Relaxed crystal structures

Ba16Al31AsO64 (P1), relaxed in r2SCAN:
{"group": "P1", "cell": {"a": 12.655, "b": 13.612, "c": 12.639, "alpha": 116.76, "beta": 92.5, "gamma": 116.11}, "sites": [["Ba", "1a", 0.125, 0, 0.125], ["Ba", "1a", 0.3889, 0.0047, 0.3734], ["Ba", "1a", 0.6352, 0.0048, 0.6338], ["Ba", "1a", 0.8809, 0.0036, 0.8852], ["Ba", "1a", 0.5094, 0.2464, -0.0114], ["Ba", "1a", 0.7542, 0.2617, 0.2583], ["Ba", "1a", 0.0043, 0.2437, 0.5003], ["Ba", "1a", 0.2569, 0.256, 0.7508], ["Ba", "1a", 0.8825, 0.5034, 0.8795], ["Ba", "1a", 0.1409, 0.5, 0.1262], ["Ba", "1a", 0.3845, 0.5027, 0.383], ["Ba", "1a", 0.6342, 0.5004, 0.6295], ["Ba", "1a", 0.2701, 0.7497, 0.7577], ["Ba", "1a", 0.5116, 0.7529, 0.013], ["Ba", "1a", 0.7649, 0.7553, 0.2597], ["Ba", "1a", 0.0028, 0.7446, 0.5133], ["As", "1a", 0.1899, -0.0203, 0.8397], ["Al", "1a", 0.2379, 0.7456, 0.0681], ["Al", "1a", 0.3819, -0.0058, 0.0544], ["Al", "1a", 0.4361, 0.7478, 0.2695], ["Al", "1a", 0.6996, 0.002, 0.37], ["Al", "1a", 0.7417, 0.7455, 0.571], ["Al", "1a", 0.8949, -0.0004, 0.5673], ["Al", "1a", 0.9323, 0.7506, 0.7827], ["Al", "1a", 0.5845, 0.256, 0.7357], ["Al", "1a", 0.6072, 0.002, 0.9569], ["Al", "1a", 0.7736, 0.2486, 0.9399], ["Al", "1a", 0.8012, 0.0068, 0.152], ["Al", "1a", 0.0758, 0.2495, 0.2483], ["Al", "1a", 0.1184, -0.0025, 0.4674], ["Al", "1a", 0.2693, 0.2435, 0.4432], ["Al", "1a", 0.3265, 0.0145, 0.6522], ["Al", "1a", 0.9583, 0.5102, 0.6147], ["Al", "1a", 0.9983, 0.2515, 0.8284], ["Al", "1a", 0.1477, 0.4975, 0.8024], ["Al", "1a", 0.1983, 0.2518, 0.0268], ["Al", "1a", 0.4621, 0.502, 0.1109], ["Al", "1a", 0.4864, 0.2513, 0.3202], ["Al", "1a", 0.6526, 0.4994, 0.3039], ["Al", "1a", 0.6961, 0.2562, 0.517], ["Al", "1a", 0.3303, 0.7632, 0.4951], ["Al", "1a", 0.3726, 0.5065, 0.6986], ["Al", "1a", 0.5267, 0.759, 0.69], ["Al", "1a", 0.5685, 0.503, 0.8925], ["Al", "1a", 0.8193, 0.7585, 0.9975], ["Al", "1a", 0.8767, 0.5052, 0.1964], ["Al", "1a", 0.0226, 0.7603, 0.1897], ["Al", "1a", 0.0726, 0.5113, 0.3946], ["O", "1a", 0.25, -0.0447, 0.9503], ["O", "1a", 0.3259, 0.7277, 0.1609], ["O", "1a", 0.837, 0.674, 0.852], ["O", "1a", 0.3448, 0.8417, 0.0218], ["O", "1a", 0.2554, 0.1514, 0.94], ["O", "1a", 0.1656, 0.8196, 0.1615], ["O", "1a", 0.0232, 0.9139, 0.8958], ["O", "1a", 0.3822, 0.0906, 0.204], ["O", "1a", 0.784, -0.0002, 0.4807], ["O", "1a", 0.8311, 0.7262, 0.6611], ["O", "1a", 0.351, 0.6818, 0.3506], ["O", "1a", 0.8433, 0.8395, 0.5197], ["O", "1a", 0.7527, 0.1638, 0.421], ["O", "1a", 0.6715, 0.8202, 0.667], ["O", "1a", 0.545, 0.9128, 0.3605], ["O", "1a", 0.8977, 0.0885, 0.7204], ["O", "1a", 0.6697, 0.2385, 0.8328], ["O", "1a", 0.6828, 0.0138, 0.0849], ["O", "1a", 0.3255, 0.987, 0.7757], ["O", "1a", 0.7144, 0.0901, 0.9037], ["O", "1a", 0.6387, 0.4198, 0.8084], ["O", "1a", 0.5142, 0.0655, 0.0164], ["O", "1a", 0.4294, 0.1794, 0.7238], ["O", "1a", 0.7676, 0.3429, 0.0873], ["O", "1a", 0.1524, 0.216, 0.3349], ["O", "1a", 0.1858, -0.0074, 0.5895], ["O", "1a", 0.7365, 0.9326, 0.2343], ["O", "1a", 0.2339, 0.0969, 0.4292], ["O", "1a", 0.1371, 0.4159, 0.3276], ["O", "1a", 0.0321, 0.0687, 0.5327], ["O", "1a", 0.9215, 0.1674, 0.2416], ["O", "1a", 0.2648, 0.3448, 0.5891], ["O", "1a", 0.0663, 0.491, 0.6816], ["O", "1a", 0.1122, 0.262, 0.9246], ["O", "1a", 0.6104, 0.1856, 0.5932], ["O", "1a", 0.0803, 0.3369, 0.761], ["O", "1a", 1.0119, 0.6756, 0.7042], ["O", "1a", 0.9212, 0.3178, 0.9226], ["O", "1a", 0.8111, 0.4175, 0.6214], ["O", "1a", 0.1306, 0.5895, 0.9445], ["O", "1a", 0.5836, 0.5058, 0.1867], ["O", "1a", 0.592, 0.2542, 0.4184], ["O", "1a", 0.1017, 0.1917, 0.1035], ["O", "1a", 0.5755, 0.337, 0.2567], ["O", "1a", 0.5026, 0.6628, 0.1823], ["O", "1a", 0.4101, 0.3182, 0.4152], ["O", "1a", 0.3222, 0.4087, 0.1291], ["O", "1a", 0.6337, 0.5901, 0.4463], ["O", "1a", 0.4389, 0.7849, 0.6063], ["O", "1a", 0.4891, 0.5123, 0.7843], ["O", "1a", 0.9574, 0.4556, 0.4598], ["O", "1a", 0.4479, 0.593, 0.6295], ["O", "1a", 0.3661, 0.9181, 0.5341], ["O", "1a", 0.3025, 0.5717, 0.8045], ["O", "1a", 0.1852, 0.6724, 0.506], ["O", "1a", 0.5253, 0.8376, 0.8435], ["O", "1a", 0.9334, 0.7923, 0.114], ["O", "1a", 1.0004, 0.5118, 0.2736], ["O", "1a", 0.4585, 0.4295, 0.9541], ["O", "1a", 0.941, 0.5933, 0.1256], ["O", "1a", 0.8354, 0.9057, 0.0331], ["O", "1a", 0.8087, 0.5639, 0.3095], ["O", "1a", 0.6782, 0.6607, 1.0092], ["O", "1a", 0.0287, 0.8376, 0.346]]}

BaAl2O4 (P21), no spin, relaxed in r2SCAN:
{"group": "P2_1", "cell": {"a": 9.055, "b": 8.793, "c": 10.457, "beta": 90.02}, "sites": [["Ba", "2a", 0.0013, 0, 0.4987], ["Ba", "2a", 0.0065, 0.0124, 0.9978], ["Ba", "2a", 0.4951, 0.0051, 0.7575], ["Ba", "2a", 0.4976, 0.0146, 0.2501], ["Al", "2a", 0.1539, 0.7068, 0.751], ["Al", "2a", 0.1572, 0.3186, 0.7532], ["Al", "2a", 0.1725, 0.7043, 0.2602], ["Al", "2a", 0.1765, 0.3184, 0.2582], ["Al", "2a", 0.3287, 0.8035, 0.0031], ["Al", "2a", 0.3305, 0.2046, 0.5105], ["Al", "2a", 0.3336, 0.2023, 0.001], ["Al", "2a", 0.3336, 0.8158, 0.5085], ["O", "2a", 0.0021, 0.2992, 0.186], ["O", "2a", 0.0049, 0.2352, 0.6783], ["O", "2a", 0.1151, 0.5126, 0.7646], ["O", "2a", 0.1781, 0.74, 0.0941], ["O", "2a", 0.179, 0.2312, 0.4082], ["O", "2a", 0.181, 0.2592, 0.9116], ["O", "2a", 0.1807, 0.7381, 0.5873], ["O", "2a", 0.2085, 0.5115, 0.2876], ["O", "2a", 0.3125, 0.8023, 0.3418], ["O", "2a", 0.3133, 0.7496, 0.8414], ["O", "2a", 0.3158, 0.2984, 0.6581], ["O", "2a", 0.3241, 0.2635, 0.1597], ["O", "2a", 0.3261, 0.0029, 0.006], ["O", "2a", 0.3293, 0.0101, 0.547], ["O", "2a", 0.4975, 0.2474, 0.4328], ["O", "2a", 0.498, 0.7497, 0.0708]]}

TlBa16Al31O64 (P1), relaxed in r2SCAN:
{"group": "P1", "cell": {"a": 12.643, "b": 13.687, "c": 12.656, "alpha": 116.5, "beta": 91.87, "gamma": 116.47}, "sites": [["Ba", "1a", 0.125, 0, 0.125], ["Ba", "1a", 0.375, -0.005, 0.3556], ["Ba", "1a", 0.6253, 0.0037, 0.6193], ["Ba", "1a", 0.8631, 0.0018, 0.8697], ["Ba", "1a", 0.5112, 0.2531, -0.0094], ["Ba", "1a", 0.7522, 0.2565, 0.2498], ["Ba", "1a", 0.0022, 0.2481, 0.4921], ["Ba", "1a", 0.2472, 0.2494, 0.7458], ["Ba", "1a", 0.8731, 0.5006, 0.8671], ["Ba", "1a", 0.1198, 0.4946, 0.1182], ["Ba", "1a", 0.3691, 0.4952, 0.3645], ["Ba", "1a", 0.6179, 0.4841, 0.6123], ["Ba", "1a", 0.2519, 0.7398, 0.7433], ["Ba", "1a", 0.508, 0.7504, 0], ["Ba", "1a", 0.7496, 0.7466, 0.2452], ["Ba", "1a", 0.0004, 0.7455, 0.4949], ["Tl", "1a", 0.1811, -0.0105, 0.8447], ["Al", "1a", 0.2334, 0.741, 0.0651], ["Al", "1a", 0.3751, -0.0165, 0.0489], ["Al", "1a", 0.4275, 0.7423, 0.2603], ["Al", "1a", 0.6874, -0.011, 0.3525], ["Al", "1a", 0.7292, 0.736, 0.5552], ["Al", "1a", 0.8795, -0.0101, 0.5489], ["Al", "1a", 0.9109, 0.7285, 0.7476], ["Al", "1a", 0.5701, 0.2491, 0.7288], ["Al", "1a", 0.6003, 0.0007, 0.9418], ["Al", "1a", 0.7688, 0.2524, 0.9302], ["Al", "1a", 0.7989, 0.0025, 0.1356], ["Al", "1a", 0.0718, 0.2495, 0.2331], ["Al", "1a", 0.1051, 0, 0.4432], ["Al", "1a", 0.27, 0.2523, 0.4345], ["Al", "1a", 0.3056, -0.0039, 0.6252], ["Al", "1a", 0.9451, 0.4963, 0.5999], ["Al", "1a", 0.9862, 0.244, 0.8131], ["Al", "1a", 0.14, 0.4951, 0.7973], ["Al", "1a", 0.1878, 0.2546, 0.0156], ["Al", "1a", 0.4412, 0.499, 0.094], ["Al", "1a", 0.4862, 0.247, 0.3097], ["Al", "1a", 0.6347, 0.4964, 0.2883], ["Al", "1a", 0.6844, 0.2436, 0.5064], ["Al", "1a", 0.3265, 0.7592, 0.4886], ["Al", "1a", 0.3685, 0.5107, 0.6903], ["Al", "1a", 0.5173, 0.759, 0.6804], ["Al", "1a", 0.5586, 0.5074, 0.8791], ["Al", "1a", 0.8165, 0.7542, 0.9828], ["Al", "1a", 0.8648, 0.5074, 0.1884], ["Al", "1a", 0.0157, 0.7564, 0.1772], ["Al", "1a", 0.0612, 0.5039, 0.3814], ["O", "1a", 0.2334, -0.0771, 0.9494], ["O", "1a", 0.3037, 0.7101, 0.1582], ["O", "1a", 0.8316, 0.6696, 0.8364], ["O", "1a", 0.3587, 0.8458, 0.0397], ["O", "1a", 0.2766, 0.1904, 0.9424], ["O", "1a", 0.1624, 0.8193, 0.1556], ["O", "1a", -0.0058, 0.8956, 0.8365], ["O", "1a", 0.3778, 0.0917, 0.1936], ["O", "1a", 0.7556, -0.0421, 0.4468], ["O", "1a", 0.8013, 0.6849, 0.622], ["O", "1a", 0.3613, 0.6828, 0.3534], ["O", "1a", 0.8474, 0.8419, 0.5242], ["O", "1a", 0.7505, 0.1551, 0.4242], ["O", "1a", 0.6642, 0.8137, 0.6573], ["O", "1a", 0.5301, 0.9084, 0.3398], ["O", "1a", 0.8766, 0.0897, 0.6952], ["O", "1a", 0.679, 0.2656, 0.8349], ["O", "1a", 0.6967, 0.0256, 0.0656], ["O", "1a", 0.2303, 0.9014, 0.6877], ["O", "1a", 0.6966, 0.0897, 0.8811], ["O", "1a", 0.6039, 0.404, 0.7813], ["O", "1a", 0.5011, 0.0557, 0.0005], ["O", "1a", 0.4244, 0.1512, 0.7333], ["O", "1a", 0.7691, 0.3423, 0.0825], ["O", "1a", 0.1711, 0.262, 0.3444], ["O", "1a", 0.1931, 0.013, 0.564], ["O", "1a", 0.7213, 0.9271, 0.213], ["O", "1a", 0.2056, 0.0902, 0.3863], ["O", "1a", 0.1081, 0.4044, 0.28], ["O", "1a", 0.0153, 0.0645, 0.5128], ["O", "1a", 0.9236, 0.1565, 0.235], ["O", "1a", 0.277, 0.3441, 0.5886], ["O", "1a", 0.0472, 0.481, 0.6792], ["O", "1a", 0.0802, 0.2262, 0.8994], ["O", "1a", 0.5909, 0.1778, 0.5835], ["O", "1a", 0.0842, 0.3381, 0.7601], ["O", "1a", 0.997, 0.6597, 0.6773], ["O", "1a", 0.9168, 0.3166, 0.9124], ["O", "1a", 0.7958, 0.406, 0.6063], ["O", "1a", 0.125, 0.5915, 0.9374], ["O", "1a", 0.5442, 0.4787, 0.1657], ["O", "1a", 0.5858, 0.2351, 0.3973], ["O", "1a", 0.1028, 0.1817, 0.0924], ["O", "1a", 0.582, 0.341, 0.2553], ["O", "1a", 0.4987, 0.6636, 0.1717], ["O", "1a", 0.4143, 0.3172, 0.4079], ["O", "1a", 0.2928, 0.4191, 0.1093], ["O", "1a", 0.6153, 0.5945, 0.4235], ["O", "1a", 0.438, 0.8051, 0.614], ["O", "1a", 0.4988, 0.5441, 0.7846], ["O", "1a", 0.9549, 0.4328, 0.4478], ["O", "1a", 0.4259, 0.5922, 0.6114], ["O", "1a", 0.3466, 0.9027, 0.5075], ["O", "1a", 0.2915, 0.5692, 0.7908], ["O", "1a", 0.1846, 0.6527, 0.4923], ["O", "1a", 0.5234, 0.8363, 0.8365], ["O", "1a", 0.9319, 0.7874, 0.096], ["O", "1a", 0.9836, 0.5297, 0.2882], ["O", "1a", 0.4436, 0.4385, 0.9394], ["O", "1a", 0.9377, 0.5904, 0.1146], ["O", "1a", 0.8338, 0.901, 0.0183], ["O", "1a", 0.7873, 0.5707, 0.2836], ["O", "1a", 0.6789, 0.654, 0.9985], ["O", "1a", 0.0174, 0.837, 0.3313]]}

Ba16GaAl31O64 (P1), relaxed in r2SCAN:
{"group": "P1", "cell": {"a": 12.629, "b": 13.671, "c": 12.63, "alpha": 116.64, "beta": 91.69, "gamma": 116.63}, "sites": [["Ba", "1a", 0.125, 0, 0.125], ["Ba", "1a", 0.3668, -0.0037, 0.3789], ["Ba", "1a", 0.6252, 0.0009, 0.6262], ["Ba", "1a", 0.8647, -0.0025, 0.8815], ["Ba", "1a", 0.4851, 0.24, -0.002], ["Ba", "1a", 0.7483, 0.2487, 0.2531], ["Ba", "1a", -0.0142, 0.2407, 0.4978], ["Ba", "1a", 0.2493, 0.2496, 0.7521], ["Ba", "1a", 0.8655, 0.4993, 0.8715], ["Ba", "1a", 0.113, 0.4978, 0.1225], ["Ba", "1a", 0.3657, 0.5002, 0.372], ["Ba", "1a", 0.6117, 0.4958, 0.6215], ["Ba", "1a", 0.2455, 0.7482, 0.7557], ["Ba", "1a", 0.4985, 0.7552, 0.0015], ["Ba", "1a", 0.7455, 0.7485, 0.2555], ["Ba", "1a", -0.0031, 0.7547, 0.499], ["Ga", "1a", 0.1765, -0.0051, 0.8554], ["Al", "1a", 0.2331, 0.7396, 0.0638], ["Al", "1a", 0.3834, -0.003, 0.0576], ["Al", "1a", 0.4228, 0.7376, 0.2577], ["Al", "1a", 0.6789, -0.0048, 0.3582], ["Al", "1a", 0.7324, 0.7394, 0.5633], ["Al", "1a", 0.8818, -0.0028, 0.5561], ["Al", "1a", 0.9195, 0.7354, 0.7564], ["Al", "1a", 0.5639, 0.2558, 0.7485], ["Al", "1a", 0.6035, 0.0015, 0.9404], ["Al", "1a", 0.7601, 0.2583, 0.9403], ["Al", "1a", 0.7995, -0.0007, 0.1408], ["Al", "1a", 0.0647, 0.2567, 0.2484], ["Al", "1a", 0.1032, 0.0016, 0.4388], ["Al", "1a", 0.2603, 0.2588, 0.4398], ["Al", "1a", 0.2997, -0.0015, 0.6376], ["Al", "1a", 0.9353, 0.4902, 0.6092], ["Al", "1a", 0.9758, 0.2455, 0.8263], ["Al", "1a", 0.1271, 0.4878, 0.8036], ["Al", "1a", 0.1695, 0.25, 0.0243], ["Al", "1a", 0.4348, 0.4901, 0.1086], ["Al", "1a", 0.4763, 0.2455, 0.3263], ["Al", "1a", 0.6262, 0.4876, 0.303], ["Al", "1a", 0.6696, 0.2477, 0.5234], ["Al", "1a", 0.3221, 0.7517, 0.4864], ["Al", "1a", 0.3603, 0.5073, 0.7008], ["Al", "1a", 0.5168, 0.7499, 0.6784], ["Al", "1a", 0.5567, 0.5088, 0.8946], ["Al", "1a", 0.8212, 0.751, 0.986], ["Al", "1a", 0.8597, 0.5067, 0.2004], ["Al", "1a", 0.0162, 0.7492, 0.1769], ["Al", "1a", 0.0567, 0.509, 0.3945], ["O", "1a", 0.2762, -0.0096, 0.9596], ["O", "1a", 0.3293, 0.709, 0.1299], ["O", "1a", 0.8158, 0.6744, 0.8301], ["O", "1a", 0.3309, 0.8386, 0.0134], ["O", "1a", 0.2296, 0.1647, 0.9208], ["O", "1a", 0.1719, 0.812, 0.1767], ["O", "1a", 0.0187, 0.9022, 0.8569], ["O", "1a", 0.3802, 0.0864, 0.2068], ["O", "1a", 0.7753, -0.0078, 0.4583], ["O", "1a", 0.8286, 0.7068, 0.6268], ["O", "1a", 0.3199, 0.6757, 0.3315], ["O", "1a", 0.8288, 0.8387, 0.5125], ["O", "1a", 0.725, 0.1568, 0.4196], ["O", "1a", 0.6722, 0.8118, 0.6773], ["O", "1a", 0.5261, 0.9038, 0.355], ["O", "1a", 0.8795, 0.0869, 0.7058], ["O", "1a", 0.659, 0.2852, 0.8757], ["O", "1a", 0.7061, 0.0049, 0.0405], ["O", "1a", 0.2025, 0.9206, 0.7053], ["O", "1a", 0.6923, 0.0924, 0.8786], ["O", "1a", 0.5934, 0.4055, 0.781], ["O", "1a", 0.5265, 0.0697, 0.0323], ["O", "1a", 0.4134, 0.1565, 0.7451], ["O", "1a", 0.7807, 0.3402, 0.1001], ["O", "1a", 0.1602, 0.2874, 0.3762], ["O", "1a", 0.2063, 0.0054, 0.5388], ["O", "1a", 0.7037, 0.9278, 0.2133], ["O", "1a", 0.1915, 0.0928, 0.3772], ["O", "1a", 0.0935, 0.406, 0.2804], ["O", "1a", 0.0251, 0.0687, 0.5304], ["O", "1a", 0.9145, 0.1578, 0.2455], ["O", "1a", 0.281, 0.3407, 0.5997], ["O", "1a", 0.0119, 0.4516, 0.6881], ["O", "1a", 0.0453, 0.2352, 0.9401], ["O", "1a", 0.6058, 0.1844, 0.6157], ["O", "1a", 0.0926, 0.3403, 0.7844], ["O", "1a", 1.0007, 0.6569, 0.6977], ["O", "1a", 0.8943, 0.3195, 0.8968], ["O", "1a", 0.7809, 0.4111, 0.608], ["O", "1a", 0.1155, 0.5903, 0.9433], ["O", "1a", 0.5103, 0.4508, 0.1876], ["O", "1a", 0.547, 0.2354, 0.4395], ["O", "1a", 0.1072, 0.1852, 0.1159], ["O", "1a", 0.5923, 0.3402, 0.2838], ["O", "1a", 0.5017, 0.657, 0.1957], ["O", "1a", 0.3951, 0.3197, 0.3971], ["O", "1a", 0.2804, 0.4134, 0.1085], ["O", "1a", 0.6146, 0.5904, 0.4425], ["O", "1a", 0.4459, 0.7649, 0.5701], ["O", "1a", 0.4791, 0.5455, 0.8144], ["O", "1a", 0.9555, 0.4322, 0.4609], ["O", "1a", 0.4367, 0.5861, 0.6248], ["O", "1a", 0.3595, 0.9095, 0.5445], ["O", "1a", 0.2712, 0.5655, 0.781], ["O", "1a", 0.1853, 0.656, 0.5076], ["O", "1a", 0.504, 0.8398, 0.825], ["O", "1a", 0.9454, 0.7624, 0.0668], ["O", "1a", 0.9786, 0.5456, 0.3146], ["O", "1a", 0.455, 0.4317, 0.9604], ["O", "1a", 0.9365, 0.5857, 0.1247], ["O", "1a", 0.8585, 0.9092, 0.0477], ["O", "1a", 0.7702, 0.5651, 0.2799], ["O", "1a", 0.6847, 0.656, 1.0084], ["O", "1a", 0.0033, 0.8399, 0.3233]]}

Ba16InAl31O64 (P1), relaxed in r2SCAN:
{"group": "P1", "cell": {"a": 12.628, "b": 13.691, "c": 12.657, "alpha": 116.6, "beta": 91.83, "gamma": 116.5}, "sites": [["Ba", "1a", 0.125, 0, 0.125], ["Ba", "1a", 0.3743, -0.0057, 0.3516], ["Ba", "1a", 0.6236, 0.0014, 0.6124], ["Ba", "1a", 0.8621, -0.0009, 0.8617], ["Ba", "1a", 0.5021, 0.2432, -0.0238], ["Ba", "1a", 0.7458, 0.2484, 0.2377], ["Ba", "1a", -0.0047, 0.2404, 0.4798], ["Ba", "1a", 0.2419, 0.2429, 0.7356], ["Ba", "1a", 0.8674, 0.4984, 0.8586], ["Ba", "1a", 0.1194, 0.4884, 0.1059], ["Ba", "1a", 0.3645, 0.494, 0.3566], ["Ba", "1a", 0.6141, 0.4798, 0.6018], ["Ba", "1a", 0.2511, 0.7361, 0.7344], ["Ba", "1a", 0.5016, 0.7441, -0.01], ["Ba", "1a", 0.7483, 0.7411, 0.2362], ["Ba", "1a", -0.0028, 0.7399, 0.4846], ["In", "1a", 0.1745, -0.0195, 0.8352], ["Al", "1a", 0.2304, 0.7325, 0.0485], ["Al", "1a", 0.3711, -0.0195, 0.0393], ["Al", "1a", 0.4233, 0.7334, 0.243], ["Al", "1a", 0.6826, -0.0164, 0.3414], ["Al", "1a", 0.7261, 0.7276, 0.5401], ["Al", "1a", 0.876, -0.0145, 0.5394], ["Al", "1a", 0.9065, 0.7222, 0.7286], ["Al", "1a", 0.5658, 0.2453, 0.7186], ["Al", "1a", 0.5953, -0.0063, 0.9301], ["Al", "1a", 0.763, 0.2474, 0.921], ["Al", "1a", 0.796, -0.0034, 0.1252], ["Al", "1a", 0.068, 0.2438, 0.2226], ["Al", "1a", 0.1001, -0.0067, 0.4328], ["Al", "1a", 0.2659, 0.2479, 0.4265], ["Al", "1a", 0.3006, -0.0087, 0.6176], ["Al", "1a", 0.945, 0.4924, 0.5882], ["Al", "1a", 0.9817, 0.2415, 0.8044], ["Al", "1a", 0.1359, 0.4897, 0.7837], ["Al", "1a", 0.1858, 0.2489, 0.0055], ["Al", "1a", 0.443, 0.4934, 0.0839], ["Al", "1a", 0.4827, 0.2435, 0.3017], ["Al", "1a", 0.6327, 0.4901, 0.2758], ["Al", "1a", 0.6833, 0.2414, 0.4984], ["Al", "1a", 0.3221, 0.7528, 0.4739], ["Al", "1a", 0.366, 0.5059, 0.6821], ["Al", "1a", 0.5155, 0.7507, 0.6669], ["Al", "1a", 0.5579, 0.5044, 0.8695], ["Al", "1a", 0.8172, 0.7502, 0.9699], ["Al", "1a", 0.8631, 0.5017, 0.1788], ["Al", "1a", 0.0147, 0.7486, 0.1642], ["Al", "1a", 0.0593, 0.4998, 0.3704], ["O", "1a", 0.2309, -0.0671, 0.9472], ["O", "1a", 0.3083, 0.6927, 0.1241], ["O", "1a", 0.8261, 0.6685, 0.8196], ["O", "1a", 0.3493, 0.8369, 0.0175], ["O", "1a", 0.2614, 0.1737, 0.9196], ["O", "1a", 0.1658, 0.8104, 0.1516], ["O", "1a", -0.0105, 0.8889, 0.8019], ["O", "1a", 0.378, 0.085, 0.1884], ["O", "1a", 0.7525, -0.0408, 0.4414], ["O", "1a", 0.7978, 0.6686, 0.596], ["O", "1a", 0.3431, 0.6732, 0.3302], ["O", "1a", 0.8416, 0.8351, 0.5088], ["O", "1a", 0.7433, 0.149, 0.4091], ["O", "1a", 0.6654, 0.8039, 0.6504], ["O", "1a", 0.5239, 0.9002, 0.3242], ["O", "1a", 0.8764, 0.0838, 0.6885], ["O", "1a", 0.6678, 0.257, 0.827], ["O", "1a", 0.6891, 0.012, 0.0511], ["O", "1a", 0.2343, 0.9059, 0.69], ["O", "1a", 0.6938, 0.0845, 0.8718], ["O", "1a", 0.6038, 0.4015, 0.771], ["O", "1a", 0.4986, 0.0515, -0.0084], ["O", "1a", 0.4169, 0.1504, 0.7188], ["O", "1a", 0.7654, 0.3363, 0.0742], ["O", "1a", 0.1623, 0.2509, 0.3341], ["O", "1a", 0.1826, -0.0008, 0.5518], ["O", "1a", 0.721, 0.9223, 0.2043], ["O", "1a", 0.2053, 0.0864, 0.3805], ["O", "1a", 0.108, 0.4001, 0.2715], ["O", "1a", 0.0115, 0.0594, 0.5021], ["O", "1a", 0.9175, 0.1536, 0.2223], ["O", "1a", 0.274, 0.3393, 0.5807], ["O", "1a", 0.0521, 0.4768, 0.6603], ["O", "1a", 0.0783, 0.2343, 0.9001], ["O", "1a", 0.5911, 0.174, 0.5754], ["O", "1a", 0.0772, 0.3323, 0.7473], ["O", "1a", 0.9975, 0.6561, 0.6682], ["O", "1a", 0.9087, 0.3129, 0.8988], ["O", "1a", 0.7982, 0.402, 0.5994], ["O", "1a", 0.1157, 0.5866, 0.9202], ["O", "1a", 0.5504, 0.4723, 0.1479], ["O", "1a", 0.584, 0.2384, 0.3952], ["O", "1a", 0.1014, 0.1757, 0.0829], ["O", "1a", 0.5758, 0.3344, 0.2437], ["O", "1a", 0.5021, 0.6582, 0.1669], ["O", "1a", 0.4081, 0.3126, 0.3963], ["O", "1a", 0.2968, 0.4116, 0.1021], ["O", "1a", 0.6089, 0.59, 0.4068], ["O", "1a", 0.44, 0.7905, 0.5881], ["O", "1a", 0.4982, 0.5419, 0.7761], ["O", "1a", 0.9485, 0.4289, 0.4337], ["O", "1a", 0.4225, 0.5846, 0.6009], ["O", "1a", 0.3456, 0.9002, 0.5022], ["O", "1a", 0.2902, 0.5646, 0.7841], ["O", "1a", 0.1824, 0.6489, 0.4841], ["O", "1a", 0.5146, 0.8303, 0.8204], ["O", "1a", 0.9365, 0.7756, 0.0728], ["O", "1a", 0.9868, 0.5272, 0.2753], ["O", "1a", 0.4411, 0.4347, 0.9281], ["O", "1a", 0.9323, 0.5832, 0.103], ["O", "1a", 0.8402, 0.9008, 0.0132], ["O", "1a", 0.7881, 0.5652, 0.2781], ["O", "1a", 0.6806, 0.6508, 0.9882], ["O", "1a", 0.0108, 0.8324, 0.3156]]}
